Relaxed surfaces of SrCu2S2 (P-3m1)

Miller indices refer to the conventional cell with roughly a = 4.0 Å, c = 6.8 Å. A slab's termination, or an adsorbate's site, needn't be the most stable one. Unless it was free, the lattice is the bulk crystal's, which may come from another functional.

A (01-11) slab (10 Cu, 10 S and 5 Sr atoms), relaxed in r2SCAN:
25
Lattice="3.9769 0 0 -1.9884 7.5893 0 0 0 29.4706" pbc="T T F"
S 0 5.506 8.333
Sr 0 0.021 8.531
Cu 1.988 4.422 8.478
S 1.988 2.167 8.784
Cu 0 3.235 9.594
Cu 0 5.841 10.677
S 1.988 6.995 11.427
Sr 1.988 1.56 11.671
S 0 3.756 11.876
Cu 1.988 4.896 12.57
Cu 1.988 7.408 13.804
S 1.988 0.945 14.543
Sr 0 3.126 14.735
S 1.988 5.306 14.928
Cu 0 6.433 15.666
Cu 1.988 1.356 16.901
S 0 2.496 17.594
Sr 1.988 4.691 17.8
S 0 6.846 18.043
Cu 0 0.411 18.794
Cu 0 3.017 19.876
S 1.988 4.084 20.687
Sr 0 6.23 20.94
Cu 1.988 1.83 20.992
S 0 0.746 21.138

A (01-12) slab (12 Cu, 12 S and 6 Sr atoms), relaxed in r2SCAN:
30
Lattice="3.9769 0 0 0 9.6531 0 0 0 28.4913" pbc="T T F"
S 1.988 2.17 7.716
Sr 0 0.022 8.08
Cu 0 3.145 8.255
S 1.988 7.598 8.599
Cu 0 6.627 9.05
S 0 4.592 10.082
Cu 1.988 5.87 10.521
Sr 1.988 2.421 10.64
Cu 1.988 8.638 10.711
S 0 0.312 11.08
S 1.988 7.048 12.541
Cu 0 8.361 12.833
Sr 0 4.908 13.043
Cu 0 1.472 13.198
S 1.988 2.784 13.552
S 0 9.503 14.939
Cu 1.988 1.163 15.293
Sr 1.988 7.38 15.448
Cu 1.988 3.927 15.659
S 0 5.239 15.951
S 1.988 2.323 17.411
Cu 0 3.65 17.781
Sr 0 0.214 17.851
Cu 0 6.418 17.971
S 1.988 7.695 18.409
Cu 1.988 5.661 19.441
S 0 4.69 19.893
Cu 1.988 9.143 20.236
Sr 1.988 2.613 20.412
S 0 0.465 20.776

A (0001) slab (4 Cu, 4 S and 2 Sr atoms), relaxed in r2SCAN:
10
Lattice="3.9769 0 0 -1.9884 3.4441 0 0 0 27.2254" pbc="T T F"
Cu 0 2.296 8.021
S 1.988 1.148 8.282
Sr 0 0 10.231
S 0 2.296 12.08
Cu 1.988 1.148 12.764
Cu 0 2.296 14.461
S 1.988 1.148 15.145
Sr 0 0 16.994
S 0 2.296 18.943
Cu 1.988 1.148 19.205

A (01-13) slab (12 Cu, 12 S and 6 Sr atoms), relaxed in r2SCAN:
30
Lattice="3.9769 0 0 -1.9884 12.3487 0 0 0 26.6638" pbc="T T F"
S 1.988 2.046 7.714
Cu 0 3.125 8.077
Sr 0 0.02 8.47
S 0 10.414 9.39
S 0 4.932 9.528
Cu 1.988 5.98 9.901
Cu 1.988 9.554 10.021
Sr 1.988 2.855 10.519
Cu 0 11.865 11.253
S 0 0.87 11.374
S 1.988 7.738 11.424
Cu 0 9.105 11.596
Sr 0 5.736 12.409
Cu 0 2.395 13.244
S 1.988 3.759 13.314
S 0 10.649 13.35
Cu 1.988 12.014 13.42
Sr 1.988 8.672 14.255
Cu 1.988 5.303 15.068
S 0 6.67 15.239
S 0 1.19 15.29
Cu 1.988 2.544 15.41
Sr 0 11.554 16.145
Cu 0 4.854 16.643
Cu 0 8.428 16.762
S 1.988 9.477 17.136
S 1.988 3.995 17.273
Sr 0 2.04 18.194
Cu 1.988 11.283 18.587
S 1.988 0.014 18.95
